Relaxed structures: RbYOS

In RbYOS, every S atom was replaced by Se or Te. Each began in the structure of RbYOS, and the atoms and the lattice relaxed within its symmetry.

RbYOSe (Pmm2), held on the lattice of RbYOS, relaxed in PBEsol (VASP):
{"group": "Pmm2", "cell": {"a": 3.726, "b": 4.335, "c": 6.845}, "sites": [["O", "1c", 0.5, 0, 0.1886], ["Rb", "1d", 0.5, 0.5, 0.4368], ["Se", "1b", 0, 0.5, 0.8085], ["Y", "1a", 0, 0, 0.0363]]}
